Relaxed point defects in Hf5ZrC4 (C2/m)

Each is one defect in a periodic cell, named by the atoms that it adds and removes. Nearby atoms may have rearranged, and its site needn't be the most stable one. Unless it was free, the lattice is the bulk crystal's, which may come from another functional.

One interstitial Ga atom (C32GaHf40Zr8), relaxed in r2SCAN with the lattice free:
81
Lattice="1.6228 -6.6134 -6.4534 -1.6228 -6.6134 6.4534 -14.2855 0 -0.0303" pbc="T T T"
Ga -10.326 -6.609 -5.986
Hf -7.997 -6.609 -5.194
C -5.842 -6.609 -4.868
Hf -10.889 -8.282 -4.167
Hf -3.688 -6.609 -4.174
Hf -10.889 -4.936 -4.167
C -8.563 -8.265 -3.767
C -1.461 -6.609 -3.806
C -8.563 -4.953 -3.767
Zr -6.288 -8.274 -3.198
Zr 0.802 -6.609 -3.231
Zr -6.288 -4.944 -3.198
C -11.189 -9.9 -2.697
C -11.189 -3.318 -2.697
C -4.035 -8.267 -2.635
C -11.193 -6.609 -2.637
C -4.035 -4.951 -2.635
Hf -8.929 -9.915 -2.275
Hf -1.787 -8.268 -2.268
Hf -8.91 -6.609 -2.253
Hf -1.787 -4.95 -2.268
Hf -8.929 -3.303 -2.275
C 0.388 -11.553 -1.622
C -6.706 -9.918 -1.559
C -13.863 -8.26 -1.609
C -13.863 -4.958 -1.609
C -6.706 -3.3 -1.559
C 0.388 -1.665 -1.622
C -6.695 -6.609 -1.547
Hf -11.662 -11.516 -1.316
Hf -11.662 -1.702 -1.316
Hf -4.481 -9.925 -1.172
Hf -11.652 -8.264 -1.188
Hf -4.469 -6.609 -1.159
Hf -11.652 -4.954 -1.188
Hf -4.481 -3.292 -1.172
Hf -7.104 -11.576 0
Hf -0.006 -9.936 -0.026
Hf -7.13 -8.268 0.005
Hf -0.019 -6.609 -0.025
Hf -7.13 -4.95 0.005
Hf -0.006 -3.281 -0.026
Hf -7.104 -1.642 0
Hf -2.655 -8.267 1.14
Hf -9.769 -6.609 1.147
Hf -2.655 -4.951 1.14
Hf -2.671 -11.569 1.165
Hf -9.777 -9.963 1.165
Hf -9.777 -3.255 1.165
Hf -2.671 -1.649 1.165
C -0.465 -11.563 1.548
C -0.437 -8.265 1.528
C -0.437 -4.953 1.528
C -0.465 -1.655 1.548
C -7.566 -9.921 1.561
C -7.569 -6.609 1.558
C -7.566 -3.297 1.561
Hf -12.484 -8.274 2.191
Hf -12.484 -4.944 2.191
Hf -5.347 -9.914 2.26
Hf -5.357 -6.609 2.25
Hf -5.347 -3.304 2.26
C -3.098 -9.917 2.625
C -10.23 -8.27 2.615
C -3.102 -6.609 2.602
C -10.23 -4.947 2.615
C -3.098 -3.301 2.625
Zr -0.83 -9.926 3.192
Zr -7.953 -8.263 3.219
Zr -0.828 -6.609 3.173
Zr -7.953 -4.955 3.219
Zr -0.83 -3.292 3.192
C -12.818 -6.609 3.695
C -5.677 -8.259 3.795
C -5.677 -4.959 3.795
Hf -3.426 -8.268 4.152
Hf -10.566 -6.609 4.168
Hf -3.426 -4.95 4.152
C -8.333 -6.609 4.874
Hf -6.11 -6.609 5.266
Hf -1.742 -6.609 6.402
